Relaxed structures from a DFT study of SiH4 adsorbed on bare rutile SnO2(110)

They can include metastable forms and reference structures, such as a clean host or a free molecule. Learned potentials proposed many of the starting structures, and made any amorphous part.

A slab (H4O96SiSn48), relaxed in r2SCAN+rVV10 with the first 72 atoms held:
149
Lattice="11.7086 0 0 4.0184 10.9974 0 0 0 30" pbc="T T F"
O 7.163 0.916 5
O 9.784 2.749 5
O 12.405 4.582 5
O 3.318 6.415 5
O 5.939 8.248 5
O 8.56 10.081 5
Sn 5.852 0 6.164
Sn 8.473 1.833 6.164
Sn 11.095 3.666 6.164
Sn 13.716 5.498 6.164
Sn 4.628 7.331 6.164
Sn 7.25 9.164 6.164
O 9.682 0.104 6.285
O 4.644 1.728 6.286
O 12.303 1.937 6.285
O 7.265 3.561 6.286
O 3.216 3.77 6.285
O 9.886 5.394 6.286
O 5.837 5.603 6.285
O 12.507 7.226 6.286
O 8.458 7.436 6.285
O 3.42 9.059 6.286
O 11.079 9.269 6.285
O 6.041 10.892 6.286
Sn 11.706 0 6.57
Sn 2.619 1.833 6.57
Sn 5.24 3.666 6.57
Sn 7.861 5.498 6.57
Sn 10.482 7.331 6.57
Sn 13.104 9.164 6.57
O 7.163 0.916 7.616
O 9.784 2.749 7.616
O 12.405 4.582 7.616
O 3.318 6.415 7.616
O 5.939 8.248 7.616
O 8.56 10.08 7.616
O 11.706 0 8.556
O 2.619 1.833 8.556
O 5.24 3.666 8.556
O 7.861 5.499 8.556
O 10.482 7.332 8.556
O 13.103 9.165 8.556
Sn 7.163 0.916 9.634
Sn 9.784 2.749 9.634
Sn 12.405 4.582 9.634
Sn 3.317 6.415 9.634
Sn 5.939 8.248 9.634
Sn 8.56 10.081 9.634
O 9.226 0.756 9.745
O 5.099 1.077 9.744
O 11.848 2.589 9.745
O 7.72 2.91 9.744
O 2.76 4.421 9.745
O 10.341 4.743 9.744
O 5.381 6.254 9.745
O 12.962 6.576 9.744
O 8.002 8.087 9.745
O 3.875 8.409 9.744
O 10.623 9.92 9.745
O 6.496 10.242 9.744
Sn 1.308 0.916 9.898
Sn 3.929 2.749 9.898
Sn 6.551 4.582 9.898
Sn 9.172 6.415 9.898
Sn 11.793 8.248 9.898
Sn 14.414 10.081 9.898
O 11.706 0 11.166
O 2.619 1.833 11.166
O 5.24 3.666 11.166
O 7.861 5.498 11.166
O 10.482 7.331 11.166
O 13.104 9.164 11.166
O 7.174 0.917 11.719
O 9.787 2.744 11.727
O 12.4 4.572 11.719
O 3.321 6.412 11.716
O 5.941 8.245 11.718
O 8.561 10.076 11.716
Sn 5.854 -0.001 12.975
Sn 8.48 1.835 13.006
Sn 11.09 3.66 13.006
Sn 13.715 5.496 12.975
Sn 4.63 7.329 12.985
Sn 7.251 9.162 12.985
O 4.684 1.67 13.128
O 7.304 3.505 13.14
O 3.178 3.825 13.145
O 9.925 5.337 13.14
O 5.798 5.658 13.145
O 12.547 7.169 13.128
O 8.42 7.491 13.145
O 3.46 9 13.131
O 11.04 9.323 13.144
O 6.083 10.834 13.132
O 9.646 0.157 13.156
Sn 2.623 1.83 13.246
O 12.266 1.989 13.155
Sn 5.242 3.662 13.249
Sn 10.485 7.328 13.25
Sn 13.105 9.16 13.246
Sn 4.02 10.992 13.247
Sn 7.863 5.496 13.251
O 7.146 0.917 14.317
O 12.409 4.599 14.318
O 3.315 6.421 14.327
O 5.936 8.251 14.329
O 8.556 10.085 14.326
O 9.779 2.756 14.362
O 2.646 1.809 15.263
O 5.244 3.655 15.268
O 7.862 5.498 15.27
O 10.492 7.323 15.269
O 13.116 9.13 15.264
O 4.044 10.958 15.265
Sn 7.154 0.911 16.296
Sn 12.413 4.588 16.296
Sn 3.322 6.418 16.31
Sn 5.945 8.239 16.31
Sn 8.556 10.077 16.309
Sn 9.793 2.736 16.376
O 9.173 0.779 16.514
O 11.844 2.646 16.514
O 5.133 1.013 16.615
O 7.748 2.838 16.598
O 2.729 4.478 16.584
O 10.4 4.691 16.602
O 5.346 6.304 16.592
O 13.01 6.521 16.617
O 7.968 8.137 16.593
O 3.923 8.356 16.631
O 10.582 9.969 16.584
O 6.53 10.178 16.628
Sn 1.313 0.921 16.694
Sn 3.932 2.748 16.72
Sn 6.557 4.57 16.715
Sn 9.181 6.405 16.715
Sn 11.794 8.246 16.72
Sn 14.408 10.079 16.695
O 11.647 0.086 17.87
O 2.607 1.839 17.883
O 5.237 3.67 17.887
O 7.872 5.484 17.883
O 10.479 7.337 17.888
O 13.102 9.179 17.883
H 9.851 2.627 18.449
H 9.774 0.631 19.814
Si 10.326 1.995 19.757
H 11.792 2.121 19.785
H 9.677 2.888 20.745

A slab (H4O96SiSn48), relaxed in r2SCAN+rVV10 with the first 72 atoms held:
149
Lattice="11.7086 0 0 4.0184 10.9974 0 0 0 30" pbc="T T F"
O 7.163 0.916 5
O 9.784 2.749 5
O 12.405 4.582 5
O 3.318 6.415 5
O 5.939 8.248 5
O 8.56 10.081 5
Sn 5.852 0 6.164
Sn 8.473 1.833 6.164
Sn 11.095 3.666 6.164
Sn 13.716 5.498 6.164
Sn 4.628 7.331 6.164
Sn 7.25 9.164 6.164
O 9.682 0.104 6.285
O 4.644 1.728 6.286
O 12.303 1.937 6.285
O 7.265 3.561 6.286
O 3.216 3.77 6.285
O 9.886 5.394 6.286
O 5.837 5.603 6.285
O 12.507 7.226 6.286
O 8.458 7.436 6.285
O 3.42 9.059 6.286
O 11.079 9.269 6.285
O 6.041 10.892 6.286
Sn 11.706 0 6.57
Sn 2.619 1.833 6.57
Sn 5.24 3.666 6.57
Sn 7.861 5.498 6.57
Sn 10.482 7.331 6.57
Sn 13.104 9.164 6.57
O 7.163 0.916 7.616
O 9.784 2.749 7.616
O 12.405 4.582 7.616
O 3.318 6.415 7.616
O 5.939 8.248 7.616
O 8.56 10.08 7.616
O 11.706 0 8.556
O 2.619 1.833 8.556
O 5.24 3.666 8.556
O 7.861 5.499 8.556
O 10.482 7.332 8.556
O 13.103 9.165 8.556
Sn 7.163 0.916 9.634
Sn 9.784 2.749 9.634
Sn 12.405 4.582 9.634
Sn 3.317 6.415 9.634
Sn 5.939 8.248 9.634
Sn 8.56 10.081 9.634
O 9.226 0.756 9.745
O 5.099 1.077 9.744
O 11.848 2.589 9.745
O 7.72 2.91 9.744
O 2.76 4.421 9.745
O 10.341 4.743 9.744
O 5.381 6.254 9.745
O 12.962 6.576 9.744
O 8.002 8.087 9.745
O 3.875 8.409 9.744
O 10.623 9.92 9.745
O 6.496 10.242 9.744
Sn 1.308 0.916 9.898
Sn 3.929 2.749 9.898
Sn 6.551 4.582 9.898
Sn 9.172 6.415 9.898
Sn 11.793 8.248 9.898
Sn 14.414 10.081 9.898
O 11.706 0 11.166
O 2.619 1.833 11.166
O 5.24 3.666 11.166
O 7.861 5.498 11.166
O 10.482 7.331 11.166
O 13.104 9.164 11.166
O 7.168 0.919 11.719
O 9.786 2.75 11.725
O 12.399 4.577 11.72
O 3.317 6.414 11.717
O 5.939 8.247 11.718
O 8.56 10.08 11.717
Sn 5.854 0 12.979
Sn 8.477 1.836 12.997
Sn 11.092 3.663 13.005
Sn 13.714 5.498 12.98
Sn 4.628 7.331 12.984
Sn 7.25 9.164 12.985
O 9.644 0.159 13.147
O 4.684 1.672 13.134
O 7.302 3.506 13.143
O 3.177 3.826 13.141
O 9.924 5.34 13.147
O 5.796 5.66 13.14
O 12.546 7.172 13.137
O 8.418 7.493 13.14
O 3.458 9.001 13.136
O 11.04 9.326 13.138
O 6.081 10.835 13.136
Sn 2.621 1.832 13.247
O 12.265 1.991 13.15
Sn 5.24 3.665 13.249
Sn 7.86 5.498 13.248
Sn 10.483 7.332 13.247
Sn 4.017 10.994 13.248
Sn 13.104 9.164 13.25
O 7.156 0.912 14.324
O 9.775 2.749 14.348
O 12.412 4.594 14.324
O 3.318 6.417 14.327
O 5.938 8.249 14.329
O 8.559 10.082 14.327
O 2.642 1.815 15.264
O 5.237 3.665 15.268
O 7.849 5.511 15.265
O 10.48 7.346 15.266
O 13.107 9.155 15.27
O 4.029 10.968 15.265
Sn 7.159 0.912 16.305
Sn 12.411 4.581 16.309
Sn 3.321 6.417 16.31
Sn 5.939 8.248 16.311
Sn 8.558 10.08 16.31
Sn 9.786 2.745 16.352
O 11.827 2.638 16.501
O 9.177 0.798 16.579
O 5.135 1.017 16.611
O 7.747 2.846 16.584
O 2.728 4.479 16.595
O 10.387 4.699 16.552
O 5.346 6.31 16.605
O 13.007 6.52 16.603
O 7.963 8.141 16.605
O 3.917 8.354 16.616
O 10.582 9.971 16.603
O 6.534 10.184 16.613
Sn 1.308 0.919 16.698
Sn 3.93 2.749 16.719
Sn 6.553 4.576 16.712
Sn 9.175 6.414 16.697
Sn 11.795 8.245 16.72
Sn 14.411 10.083 16.716
O 11.684 0.044 17.879
O 2.601 1.848 17.881
O 5.241 3.667 17.887
O 7.886 5.472 17.877
O 10.488 7.312 17.884
O 13.104 9.163 17.889
H 9.899 2.802 18.547
H 11.918 4.099 18.918
Si 10.652 3.647 19.559
H 9.793 4.789 19.911
H 10.957 2.732 20.676

A slab (H4O96SiSn48), relaxed in r2SCAN+rVV10 with the first 72 atoms held:
149
Lattice="11.7086 0 0 4.0184 10.9974 0 0 0 30" pbc="T T F"
O 7.163 0.916 5
O 9.784 2.749 5
O 12.405 4.582 5
O 3.318 6.415 5
O 5.939 8.248 5
O 8.56 10.081 5
Sn 5.852 0 6.164
Sn 8.473 1.833 6.164
Sn 11.095 3.666 6.164
Sn 13.716 5.498 6.164
Sn 4.628 7.331 6.164
Sn 7.25 9.164 6.164
O 9.682 0.104 6.285
O 4.644 1.728 6.286
O 12.303 1.937 6.285
O 7.265 3.561 6.286
O 3.216 3.77 6.285
O 9.886 5.394 6.286
O 5.837 5.603 6.285
O 12.507 7.226 6.286
O 8.458 7.436 6.285
O 3.42 9.059 6.286
O 11.079 9.269 6.285
O 6.041 10.892 6.286
Sn 11.706 0 6.57
Sn 2.619 1.833 6.57
Sn 5.24 3.666 6.57
Sn 7.861 5.498 6.57
Sn 10.482 7.331 6.57
Sn 13.104 9.164 6.57
O 7.163 0.916 7.616
O 9.784 2.749 7.616
O 12.405 4.582 7.616
O 3.318 6.415 7.616
O 5.939 8.248 7.616
O 8.56 10.08 7.616
O 11.706 0 8.556
O 2.619 1.833 8.556
O 5.24 3.666 8.556
O 7.861 5.499 8.556
O 10.482 7.332 8.556
O 13.103 9.165 8.556
Sn 7.163 0.916 9.634
Sn 9.784 2.749 9.634
Sn 12.405 4.582 9.634
Sn 3.317 6.415 9.634
Sn 5.939 8.248 9.634
Sn 8.56 10.081 9.634
O 9.226 0.756 9.745
O 5.099 1.077 9.744
O 11.848 2.589 9.745
O 7.72 2.91 9.744
O 2.76 4.421 9.745
O 10.341 4.743 9.744
O 5.381 6.254 9.745
O 12.962 6.576 9.744
O 8.002 8.087 9.745
O 3.875 8.409 9.744
O 10.623 9.92 9.745
O 6.496 10.242 9.744
Sn 1.308 0.916 9.898
Sn 3.929 2.749 9.898
Sn 6.551 4.582 9.898
Sn 9.172 6.415 9.898
Sn 11.793 8.248 9.898
Sn 14.414 10.081 9.898
O 11.706 0 11.166
O 2.619 1.833 11.166
O 5.24 3.666 11.166
O 7.861 5.498 11.166
O 10.482 7.331 11.166
O 13.104 9.164 11.166
O 7.157 0.914 11.719
O 9.783 2.751 11.717
O 12.404 4.584 11.718
O 3.317 6.417 11.717
O 5.944 8.254 11.72
O 8.557 10.081 11.725
Sn 8.471 1.833 12.98
Sn 11.094 3.667 12.985
Sn 13.715 5.5 12.984
Sn 4.63 7.333 12.981
Sn 7.251 9.168 13.005
Sn 9.866 10.995 12.996
O 9.64 0.161 13.134
O 4.681 1.674 13.147
O 12.262 1.995 13.136
O 7.303 3.505 13.139
O 3.176 3.829 13.135
O 9.925 5.337 13.14
O 5.797 5.659 13.138
O 12.547 7.171 13.14
O 8.419 7.491 13.146
O 3.458 9.005 13.142
O 11.041 9.324 13.142
Sn 11.704 0.002 13.248
Sn 2.618 1.836 13.248
Sn 7.86 5.498 13.247
Sn 10.483 7.332 13.248
Sn 13.104 9.165 13.25
O 6.078 10.84 13.15
Sn 5.239 3.667 13.25
O 7.169 0.92 14.324
O 9.784 2.748 14.328
O 12.405 4.582 14.329
O 3.317 6.413 14.327
O 5.931 8.237 14.325
O 8.568 10.081 14.348
O 11.683 0.018 15.264
O 2.605 1.863 15.265
O 5.236 3.675 15.27
O 7.864 5.484 15.265
O 10.495 7.32 15.265
O 13.105 9.166 15.269
Sn 7.166 0.921 16.305
Sn 9.785 2.751 16.31
Sn 12.404 4.583 16.311
Sn 3.314 6.414 16.31
Sn 5.932 8.249 16.311
Sn 8.557 10.086 16.351
O 6.516 10.193 16.5
O 9.19 0.816 16.611
O 5.147 1.035 16.58
O 11.809 2.647 16.613
O 7.762 2.859 16.603
O 2.717 4.477 16.616
O 10.38 4.689 16.605
O 5.337 6.31 16.603
O 12.997 6.521 16.605
O 7.957 8.132 16.55
O 3.907 8.351 16.595
O 10.595 9.984 16.586
Sn 1.308 0.914 16.697
Sn 3.932 2.748 16.717
Sn 6.548 4.586 16.72
Sn 9.168 6.417 16.697
Sn 11.79 8.254 16.713
Sn 14.413 10.081 16.72
O 2.64 1.789 17.879
O 5.239 3.667 17.889
O 7.855 5.519 17.883
O 10.457 7.357 17.878
O 13.102 9.164 17.887
O 4.035 10.981 17.881
H 8.429 10.018 18.555
H 6.414 8.703 18.898
Si 7.667 9.169 19.556
H 8.53 8.035 19.926
H 7.334 10.082 20.667

A slab (H4O96SiSn48), relaxed in r2SCAN+rVV10 with the first 72 atoms held:
149
Lattice="11.7086 0 0 4.0184 10.9974 0 0 0 30" pbc="T T F"
O 7.163 0.916 5
O 9.784 2.749 5
O 12.405 4.582 5
O 3.318 6.415 5
O 5.939 8.248 5
O 8.56 10.081 5
Sn 5.852 0 6.164
Sn 8.473 1.833 6.164
Sn 11.095 3.666 6.164
Sn 13.716 5.498 6.164
Sn 4.628 7.331 6.164
Sn 7.25 9.164 6.164
O 9.682 0.104 6.285
O 4.644 1.728 6.286
O 12.303 1.937 6.285
O 7.265 3.561 6.286
O 3.216 3.77 6.285
O 9.886 5.394 6.286
O 5.837 5.603 6.285
O 12.507 7.226 6.286
O 8.458 7.436 6.285
O 3.42 9.059 6.286
O 11.079 9.269 6.285
O 6.041 10.892 6.286
Sn 11.706 0 6.57
Sn 2.619 1.833 6.57
Sn 5.24 3.666 6.57
Sn 7.861 5.498 6.57
Sn 10.482 7.331 6.57
Sn 13.104 9.164 6.57
O 7.163 0.916 7.616
O 9.784 2.749 7.616
O 12.405 4.582 7.616
O 3.318 6.415 7.616
O 5.939 8.248 7.616
O 8.56 10.08 7.616
O 11.706 0 8.556
O 2.619 1.833 8.556
O 5.24 3.666 8.556
O 7.861 5.499 8.556
O 10.482 7.332 8.556
O 13.103 9.165 8.556
Sn 7.163 0.916 9.634
Sn 9.784 2.749 9.634
Sn 12.405 4.582 9.634
Sn 3.317 6.415 9.634
Sn 5.939 8.248 9.634
Sn 8.56 10.081 9.634
O 9.226 0.756 9.745
O 5.099 1.077 9.744
O 11.848 2.589 9.745
O 7.72 2.91 9.744
O 2.76 4.421 9.745
O 10.341 4.743 9.744
O 5.381 6.254 9.745
O 12.962 6.576 9.744
O 8.002 8.087 9.745
O 3.875 8.409 9.744
O 10.623 9.92 9.745
O 6.496 10.242 9.744
Sn 1.308 0.916 9.898
Sn 3.929 2.749 9.898
Sn 6.551 4.582 9.898
Sn 9.172 6.415 9.898
Sn 11.793 8.248 9.898
Sn 14.414 10.081 9.898
O 11.706 0 11.166
O 2.619 1.833 11.166
O 5.24 3.666 11.166
O 7.861 5.498 11.166
O 10.482 7.331 11.166
O 13.104 9.164 11.166
O 7.164 0.915 11.732
O 9.772 2.767 11.731
O 12.392 4.598 11.731
O 3.32 6.413 11.732
O 5.954 8.227 11.732
O 8.573 10.059 11.731
Sn 5.853 -0.001 12.999
Sn 8.473 1.831 13
Sn 11.095 3.664 12.995
Sn 2.008 5.499 12.998
Sn 4.629 7.33 13.002
Sn 7.249 9.164 12.998
O 4.676 1.664 13.149
O 9.649 0.166 13.16
O 12.263 1.994 13.168
O 7.298 3.507 13.181
Sn 5.227 3.653 13.227
O 3.168 3.822 13.159
O 9.919 5.348 13.22
Sn 7.854 5.49 13.226
O 5.799 5.651 13.193
O 12.545 7.177 13.183
Sn 10.492 7.338 13.23
O 8.425 7.479 13.227
O 3.468 9.007 13.151
Sn 13.119 9.172 13.231
O 11.047 9.322 13.189
O 6.081 10.834 13.161
Sn 0.003 0.001 13.259
Sn 2.616 1.828 13.259
O 7.161 0.92 14.357
O 9.777 2.765 14.353
O 12.392 4.595 14.35
O 3.313 6.419 14.359
O 5.946 8.242 14.353
O 8.563 10.072 14.351
O 2.618 1.821 15.297
O 5.198 3.616 15.255
O 7.837 5.452 15.314
O 10.524 7.353 15.316
O 13.161 9.186 15.261
O 4.03 10.993 15.297
Sn 7.164 0.915 16.348
Sn 9.791 2.735 16.338
Sn 12.418 4.568 16.332
Sn 3.318 6.415 16.35
Sn 5.934 8.253 16.339
Sn 8.561 10.086 16.335
Sn 9.174 6.406 16.539
O 9.184 0.806 16.643
O 11.802 2.654 16.639
O 2.729 4.479 16.637
Sn 6.468 4.512 16.608
O 5.378 6.29 16.63
O 7.999 8.093 16.646
Sn 11.884 8.31 16.629
O 10.592 9.939 16.628
Sn 1.313 0.912 16.749
O 5.146 1.018 16.661
O 7.762 2.888 16.658
O 10.351 4.726 16.701
O 12.967 6.526 16.676
O 3.917 8.344 16.662
O 6.552 10.167 16.661
Sn 3.904 2.726 16.761
Sn 14.448 10.098 16.762
O 0.011 0.013 17.938
O 2.603 1.831 17.939
O 5.242 3.681 17.902
O 7.844 5.532 17.949
O 10.433 7.384 17.921
O 13.106 9.162 17.909
H 10.733 6.963 18.734
H 6.552 7.312 19.309
Si 7.418 6.11 19.454
H 8.665 6.511 20.15
H 6.707 5.052 20.194
